Relaxed surfaces of PrOs2 (P63/mmc)

Miller indices refer to the conventional cell with roughly a = 5.3 Å, c = 9.2 Å. A slab's termination, or an adsorbate's site, needn't be the most stable one. Unless it was free, the lattice is the bulk crystal's, which may come from another functional.

A (0001) slab with N added as an adsorbate (1 N, 16 Os and 8 Pr atoms), relaxed in RPBE with the first 15 atoms held:
25
Lattice="5.4107 0 0 0 9.3717 0 0 0 24.8039" pbc="T T F"
Os 0 0.002 7.082
Pr 2.705 7.683 7.051
Pr 0 3.281 7.177
Os 1.457 0.851 8.813
Os 3.954 0.851 8.813
Os 0 7.594 8.757
Os 2.705 3.118 8.885
Os 1.41 5.489 8.858
Os 4 5.489 8.858
Pr 0 3.124 10.553
Pr 2.705 7.81 10.553
Os 0 0 11.152
Os 2.705 4.686 11.152
Pr 2.705 1.562 11.751
Pr 0 6.248 11.751
Os 1.284 3.894 13.422
Os 4.124 3.895 13.421
Os 1.292 8.582 13.439
Os 4.118 8.581 13.438
Os 0 1.613 13.451
Os 2.705 6.437 13.465
Pr 2.706 1.494 15.252
Pr 0 6.297 15.259
Os 2.706 4.583 15.402
N 2.705 3.536 16.798

A (0001) slab with N added as an adsorbate (1 N, 16 Os and 8 Pr atoms), relaxed in RPBE with the first 15 atoms held:
25
Lattice="5.4107 0 0 0 9.3717 0 0 0 24.8039" pbc="T T F"
Os 0 0.002 7.082
Pr 2.705 7.683 7.051
Pr 0 3.281 7.177
Os 1.457 0.851 8.813
Os 3.954 0.851 8.813
Os 0 7.594 8.757
Os 2.705 3.118 8.885
Os 1.41 5.489 8.858
Os 4 5.489 8.858
Pr 0 3.124 10.553
Pr 2.705 7.81 10.553
Os 0 0 11.152
Os 2.705 4.686 11.152
Pr 2.705 1.562 11.751
Pr 0 6.248 11.751
Os 5.33 1.608 13.429
Os 1.281 3.895 13.412
Os 4.114 3.855 13.427
Os 1.319 8.551 13.442
Os 2.723 6.457 13.468
Os 4.178 8.578 13.465
Pr 2.567 1.467 15.136
Os 2.755 4.715 15.365
Pr 0.025 6.276 15.409
N 3.569 5.321 16.796

A (0001) slab with N added as an adsorbate (1 N, 16 Os and 8 Pr atoms), relaxed in RPBE with the first 15 atoms held:
25
Lattice="5.4107 0 0 0 9.3717 0 0 0 24.8039" pbc="T T F"
Os 0 0.002 7.082
Pr 2.705 7.683 7.051
Pr 0 3.281 7.177
Os 1.457 0.851 8.813
Os 3.954 0.851 8.813
Os 0 7.594 8.757
Os 2.705 3.118 8.885
Os 1.41 5.489 8.858
Os 4 5.489 8.858
Pr 0 3.124 10.553
Pr 2.705 7.81 10.553
Os 0 0 11.152
Os 2.705 4.686 11.152
Pr 2.705 1.562 11.751
Pr 0 6.248 11.751
Os 1.383 8.548 13.403
Os 4.025 8.548 13.4
Os 0.002 1.587 13.459
Os 1.242 3.836 13.498
Os 4.17 3.837 13.497
Os 2.705 6.387 13.498
N 5.406 9.31 14.719
Pr 2.715 1.409 15.153
Os 2.707 4.697 15.238
Pr 0 6.522 15.258

A (0001) slab (16 Os and 8 Pr atoms), relaxed in RPBE with the first 15 atoms held:
24
Lattice="5.4107 0 0 0 9.3717 0 0 0 24.8039" pbc="T T F"
Os 0 0.002 7.082
Pr 2.705 7.683 7.051
Pr 0 3.281 7.177
Os 1.457 0.851 8.813
Os 3.954 0.851 8.813
Os 0 7.594 8.757
Os 2.705 3.118 8.885
Os 1.41 5.489 8.858
Os 4 5.489 8.858
Pr 0 3.124 10.553
Pr 2.705 7.81 10.553
Os 0 0 11.152
Os 2.705 4.686 11.152
Pr 2.705 1.562 11.751
Pr 0 6.248 11.751
Os 0.003 1.571 13.423
Os 1.301 8.572 13.445
Os 4.122 8.573 13.442
Os 1.257 3.838 13.49
Os 4.17 3.834 13.493
Os 2.709 6.467 13.546
Pr 2.71 1.405 15.128
Os 2.713 4.693 15.222
Pr 0.006 6.383 15.253
